Relaxed structures from a DFT study of the etch step *ZnF + HCl(g) → *ZnF-Cl + H (on 1 F) (HCl splitting its H-Cl bond) on fluorinated wurtzite ZnO(0001), with 5.6 bridging F per nm²

They can include metastable forms, forms that only their symmetry keeps from distorting, and reference structures, such as a clean host or a free molecule. Many lattices were held, and may come from another functional. Learned potentials proposed many of the starting structures, and made any amorphous part.

A slab (1 Cl, 6 F, 7 H, 48 O and 48 Zn atoms), relaxed in r2SCAN+rVV10 with the first 54 atoms held:
110
Lattice="11.174 0 0 -5.587 9.677 0 0 0 25" pbc="T T F"
H 0.863 1.576 6
H 6.45 1.576 6
H 0.863 4.802 6
H 6.45 4.801 6
H 0.863 8.027 6
H 6.45 8.027 6
O 0.86 1.577 6.964
O 6.447 1.577 6.964
O 3.672 3.197 6.997
O 9.259 3.197 6.997
O 0.86 4.803 6.964
O 6.447 4.803 6.964
O -1.915 6.423 6.997
O 3.672 6.423 6.997
O 0.86 8.028 6.964
O 6.447 8.029 6.964
O -1.915 9.648 6.997
O 3.672 9.649 6.997
Zn 4.475 1.585 7.592
Zn 10.062 1.585 7.592
Zn 1.898 3.19 7.626
Zn 7.486 3.19 7.626
Zn -1.112 4.81 7.592
Zn 4.475 4.81 7.592
Zn -3.689 6.416 7.626
Zn 1.899 6.416 7.626
Zn -1.112 8.036 7.592
Zn 4.475 8.036 7.592
Zn -3.689 9.642 7.626
Zn 1.898 9.642 7.626
O 4.606 1.587 9.586
O 10.193 1.587 9.586
O 1.751 3.179 9.559
O 7.339 3.179 9.559
O -0.981 4.812 9.586
O 4.606 4.812 9.586
O 1.752 6.405 9.559
O 7.339 6.405 9.559
O -0.981 8.038 9.586
O 4.606 8.038 9.586
O -3.836 9.63 9.559
O 1.751 9.63 9.559
Zn 3.638 3.2 10.166
Zn 9.225 3.2 10.166
Zn -1.949 6.425 10.166
Zn 3.638 6.425 10.166
Zn -1.949 9.651 10.166
Zn 3.638 9.651 10.166
Zn 0.864 1.565 10.272
Zn 6.451 1.565 10.272
Zn 0.864 4.791 10.272
Zn 6.451 4.79 10.272
Zn 0.864 8.016 10.272
Zn 6.451 8.016 10.272
O 3.603 3.188 12.116
O 9.198 3.158 12.15
O -1.985 6.425 12.134
O 3.592 6.425 12.146
O -2.004 9.644 12.121
O 0.899 1.584 12.23
O 6.448 1.593 12.22
O 0.886 4.825 12.219
O 6.481 4.771 12.228
O 0.846 8.007 12.229
O 6.469 7.992 12.23
O 3.614 9.648 12.176
Zn 4.536 1.571 12.731
Zn -1.027 4.801 12.681
Zn 4.563 4.793 12.694
Zn 4.579 8.008 12.729
Zn 10.196 1.587 12.761
Zn -1.06 8.052 12.763
Zn 1.803 3.218 12.914
Zn 7.385 6.377 12.933
Zn -3.8 9.623 12.94
Zn 1.732 9.637 12.857
Zn 7.386 3.17 12.973
Zn 1.782 6.421 12.972
O -1.049 4.795 14.606
O 4.535 4.776 14.616
O 4.499 1.558 14.652
O 4.57 8.044 14.716
O -1.145 8.1 14.701
O 10.25 1.52 14.762
O 1.745 9.643 14.848
O 1.827 3.315 14.882
O 7.412 6.308 14.936
O -3.885 9.58 14.89
O 7.449 3.127 14.972
O 1.816 6.477 14.973
Zn 3.615 9.645 15.008
Zn -1.856 6.408 15.302
Zn 3.726 6.381 15.339
Zn -1.815 3.175 15.353
Zn 3.714 3.176 15.376
Zn 3.625 0.033 15.51
Zn 6.264 1.562 15.547
Zn 0.698 4.852 15.545
Zn 6.379 7.897 15.488
Zn 0.909 1.685 15.553
Zn 6.285 4.733 15.554
Zn 0.653 8.054 15.555
F 5.364 3.189 16.65
F 5.296 6.305 16.635
F -0.276 6.405 16.64
F -0.255 3.27 16.657
F -0.12 9.636 16.679
Cl 2.495 1.332 17.381
F -4.741 8.664 17.489
H -4.172 9.45 17.57

A slab (1 Cl, 6 F, 7 H, 48 O and 48 Zn atoms), relaxed in r2SCAN+rVV10 with the first 54 atoms held:
110
Lattice="11.174 0 0 -5.587 9.677 0 0 0 25" pbc="T T F"
H 0.863 1.576 6
H 6.45 1.576 6
H 0.863 4.802 6
H 6.45 4.801 6
H 0.863 8.027 6
H 6.45 8.027 6
O 0.86 1.577 6.964
O 6.447 1.577 6.964
O 3.672 3.197 6.997
O 9.259 3.197 6.997
O 0.86 4.803 6.964
O 6.447 4.803 6.964
O -1.915 6.423 6.997
O 3.672 6.423 6.997
O 0.86 8.028 6.964
O 6.447 8.029 6.964
O -1.915 9.648 6.997
O 3.672 9.649 6.997
Zn 4.475 1.585 7.592
Zn 10.062 1.585 7.592
Zn 1.898 3.19 7.626
Zn 7.486 3.19 7.626
Zn -1.112 4.81 7.592
Zn 4.475 4.81 7.592
Zn -3.689 6.416 7.626
Zn 1.899 6.416 7.626
Zn -1.112 8.036 7.592
Zn 4.475 8.036 7.592
Zn -3.689 9.642 7.626
Zn 1.898 9.642 7.626
O 4.606 1.587 9.586
O 10.193 1.587 9.586
O 1.751 3.179 9.559
O 7.339 3.179 9.559
O -0.981 4.812 9.586
O 4.606 4.812 9.586
O 1.752 6.405 9.559
O 7.339 6.405 9.559
O -0.981 8.038 9.586
O 4.606 8.038 9.586
O -3.836 9.63 9.559
O 1.751 9.63 9.559
Zn 3.638 3.2 10.166
Zn 9.225 3.2 10.166
Zn -1.949 6.425 10.166
Zn 3.638 6.425 10.166
Zn -1.949 9.651 10.166
Zn 3.638 9.651 10.166
Zn 0.864 1.565 10.272
Zn 6.451 1.565 10.272
Zn 0.864 4.791 10.272
Zn 6.451 4.79 10.272
Zn 0.864 8.016 10.272
Zn 6.451 8.016 10.272
O 3.601 3.188 12.117
O -1.987 6.422 12.133
O 3.596 6.427 12.147
O -2.004 9.642 12.121
O 0.897 1.58 12.229
O 6.45 1.592 12.219
O 9.201 3.16 12.15
O 0.888 4.824 12.218
O 6.479 4.765 12.227
O 0.845 8.003 12.229
O 6.471 7.989 12.23
O 3.615 9.646 12.179
Zn 4.536 1.57 12.726
Zn -1.023 4.803 12.682
Zn 4.562 4.791 12.697
Zn 4.583 8.008 12.734
Zn 10.195 1.587 12.763
Zn -1.062 8.046 12.759
Zn 1.799 3.212 12.915
Zn 7.383 6.37 12.931
Zn -3.801 9.62 12.942
Zn 1.73 9.634 12.855
Zn 7.389 3.168 12.972
Zn 1.785 6.418 12.97
O 4.503 1.57 14.647
O -1.043 4.806 14.607
O 4.535 4.788 14.621
O -1.148 8.103 14.696
O 4.582 8.058 14.724
O 10.251 1.529 14.765
O 1.745 9.645 14.847
O 1.825 3.32 14.881
O 7.415 6.296 14.929
O -3.889 9.585 14.893
O 7.454 3.127 14.97
O 1.819 6.485 14.972
Zn 3.614 9.655 15.003
Zn -1.857 6.415 15.311
Zn 3.728 6.396 15.341
Zn -1.812 3.188 15.352
Zn 3.713 3.185 15.373
Zn 3.626 0.042 15.493
Zn 6.266 1.568 15.546
Zn 0.703 4.863 15.546
Zn 6.395 7.89 15.497
Zn 0.908 1.691 15.566
Zn 6.287 4.735 15.555
Zn 0.649 8.061 15.551
F 5.369 3.201 16.648
F 5.297 6.332 16.638
F -0.276 6.421 16.641
F -0.254 3.282 16.66
F -0.128 9.647 16.674
Cl 2.499 1.359 17.377
F -4.245 8.409 17.505
H -3.853 9.298 17.575

A slab (1 Cl, 6 F, 7 H, 48 O and 48 Zn atoms), relaxed in r2SCAN+rVV10 with the first 54 atoms held:
110
Lattice="11.174 0 0 -5.587 9.677 0 0 0 25" pbc="T T F"
H 0.863 1.576 6
H 6.45 1.576 6
H 0.863 4.802 6
H 6.45 4.801 6
H 0.863 8.027 6
H 6.45 8.027 6
O 0.86 1.577 6.964
O 6.447 1.577 6.964
O 3.672 3.197 6.997
O 9.259 3.197 6.997
O 0.86 4.803 6.964
O 6.447 4.803 6.964
O -1.915 6.423 6.997
O 3.672 6.423 6.997
O 0.86 8.028 6.964
O 6.447 8.029 6.964
O -1.915 9.648 6.997
O 3.672 9.649 6.997
Zn 4.475 1.585 7.592
Zn 10.062 1.585 7.592
Zn 1.898 3.19 7.626
Zn 7.486 3.19 7.626
Zn -1.112 4.81 7.592
Zn 4.475 4.81 7.592
Zn -3.689 6.416 7.626
Zn 1.899 6.416 7.626
Zn -1.112 8.036 7.592
Zn 4.475 8.036 7.592
Zn -3.689 9.642 7.626
Zn 1.898 9.642 7.626
O 4.606 1.587 9.586
O 10.193 1.587 9.586
O 1.751 3.179 9.559
O 7.339 3.179 9.559
O -0.981 4.812 9.586
O 4.606 4.812 9.586
O 1.752 6.405 9.559
O 7.339 6.405 9.559
O -0.981 8.038 9.586
O 4.606 8.038 9.586
O -3.836 9.63 9.559
O 1.751 9.63 9.559
Zn 3.638 3.2 10.166
Zn 9.225 3.2 10.166
Zn -1.949 6.425 10.166
Zn 3.638 6.425 10.166
Zn -1.949 9.651 10.166
Zn 3.638 9.651 10.166
Zn 0.864 1.565 10.272
Zn 6.451 1.565 10.272
Zn 0.864 4.791 10.272
Zn 6.451 4.79 10.272
Zn 0.864 8.016 10.272
Zn 6.451 8.016 10.272
O 3.583 3.165 12.143
O 9.178 3.209 12.132
O -2.027 6.431 12.133
O 3.608 6.435 12.146
O -1.971 9.643 12.116
O 6.465 1.544 12.233
O 0.872 1.628 12.212
O 0.863 4.812 12.235
O 6.462 4.781 12.227
O 0.87 8.031 12.224
O 6.493 8.018 12.242
O 3.635 9.607 12.154
Zn 10.139 1.589 12.685
Zn -1.052 4.839 12.729
Zn 4.547 4.791 12.678
Zn -1.042 8.023 12.733
Zn 4.559 1.561 12.754
Zn 4.606 8.006 12.792
Zn -3.794 9.674 12.798
Zn 7.363 3.162 12.918
Zn 1.778 6.425 12.921
Zn 1.808 9.619 12.945
Zn 1.78 3.22 12.972
Zn 7.359 6.385 12.999
O 10.1 1.626 14.616
O 4.505 4.758 14.608
O 4.518 1.505 14.694
O -1.119 4.888 14.664
O -1.064 8.028 14.654
O 1.882 0.355 14.771
O 4.692 7.958 14.76
O 7.38 3.068 14.919
O 1.807 6.45 14.91
O 1.901 9.585 14.934
O 1.791 3.319 14.989
O 7.306 6.22 14.979
H -4.303 9.408 15.208
Zn 3.706 3.141 15.319
Zn 9.264 3.247 15.283
Zn 3.676 6.361 15.301
Zn 3.824 9.621 15.277
Zn 6.321 1.482 15.537
Zn 6.253 4.61 15.488
Zn -1.945 6.487 15.481
Zn 0.721 8.032 15.537
Zn -1.836 9.58 15.531
Zn 0.616 1.831 15.598
Zn 0.654 4.906 15.552
Zn 6.196 7.567 16.025
F 11.06 0.087 16.569
F 5.316 3.166 16.647
F -0.361 3.276 16.683
F -0.183 6.432 16.679
F -0.085 9.634 16.697
F 5.021 6.23 16.848
Cl -3.052 8.167 17.193

A slab (1 Cl, 6 F, 7 H, 48 O and 48 Zn atoms), relaxed in r2SCAN+rVV10 with the first 54 atoms held:
110
Lattice="11.174 0 0 -5.587 9.677 0 0 0 25" pbc="T T F"
H 0.863 1.576 6
H 6.45 1.576 6
H 0.863 4.802 6
H 6.45 4.801 6
H 0.863 8.027 6
H 6.45 8.027 6
O 0.86 1.577 6.964
O 6.447 1.577 6.964
O 3.672 3.197 6.997
O 9.259 3.197 6.997
O 0.86 4.803 6.964
O 6.447 4.803 6.964
O -1.915 6.423 6.997
O 3.672 6.423 6.997
O 0.86 8.028 6.964
O 6.447 8.029 6.964
O -1.915 9.648 6.997
O 3.672 9.649 6.997
Zn 4.475 1.585 7.592
Zn 10.062 1.585 7.592
Zn 1.898 3.19 7.626
Zn 7.486 3.19 7.626
Zn -1.112 4.81 7.592
Zn 4.475 4.81 7.592
Zn -3.689 6.416 7.626
Zn 1.899 6.416 7.626
Zn -1.112 8.036 7.592
Zn 4.475 8.036 7.592
Zn -3.689 9.642 7.626
Zn 1.898 9.642 7.626
O 4.606 1.587 9.586
O 10.193 1.587 9.586
O 1.751 3.179 9.559
O 7.339 3.179 9.559
O -0.981 4.812 9.586
O 4.606 4.812 9.586
O 1.752 6.405 9.559
O 7.339 6.405 9.559
O -0.981 8.038 9.586
O 4.606 8.038 9.586
O -3.836 9.63 9.559
O 1.751 9.63 9.559
Zn 3.638 3.2 10.166
Zn 9.225 3.2 10.166
Zn -1.949 6.425 10.166
Zn 3.638 6.425 10.166
Zn -1.949 9.651 10.166
Zn 3.638 9.651 10.166
Zn 0.864 1.565 10.272
Zn 6.451 1.565 10.272
Zn 0.864 4.791 10.272
Zn 6.451 4.79 10.272
Zn 0.864 8.016 10.272
Zn 6.451 8.016 10.272
O 9.169 3.214 12.135
O -2.013 6.439 12.134
O 3.599 6.421 12.139
O -1.989 9.646 12.122
O 3.622 9.623 12.145
O 0.869 1.618 12.213
O 6.453 1.562 12.242
O 3.585 3.157 12.152
O 0.863 4.813 12.236
O 6.467 4.788 12.225
O 0.87 8.029 12.225
O 6.473 7.996 12.229
Zn 10.136 1.598 12.686
Zn -1.052 4.839 12.729
Zn 4.553 4.787 12.678
Zn -1.045 8.039 12.746
Zn 4.558 1.55 12.777
Zn 4.578 8.008 12.756
Zn -3.837 9.626 12.796
Zn 7.361 3.176 12.943
Zn 1.778 6.424 12.933
Zn 1.795 9.628 12.93
Zn 1.773 3.223 12.967
Zn 7.372 6.384 12.996
H 2.577 1.183 14.517
O 10.086 1.626 14.617
O 4.539 4.782 14.607
O 1.97 0.45 14.737
O 4.466 1.498 14.74
O -1.094 4.875 14.665
O -1.012 8.036 14.668
O 4.679 8.001 14.706
O 7.367 3.131 14.949
O 1.851 6.434 14.925
O 1.872 9.617 14.916
O 1.805 3.274 14.993
O 7.352 6.328 14.967
Zn 3.787 9.626 15.245
Zn 9.269 3.246 15.298
Zn 3.737 6.398 15.299
Zn 3.731 3.205 15.361
Zn 6.278 4.736 15.539
Zn 0.682 4.873 15.548
Zn -1.906 6.485 15.467
Zn 0.771 8.023 15.532
Zn 6.307 1.533 15.55
Zn 0.6 1.721 15.626
Zn -1.773 9.511 15.676
Zn 6.272 7.82 15.917
F 11.031 0.034 16.582
F -0.34 3.23 16.676
F 5.312 3.21 16.664
F -0.159 6.416 16.672
F -0.01 9.664 16.743
F 5.195 6.301 16.759
Cl -2.997 8.25 17.24
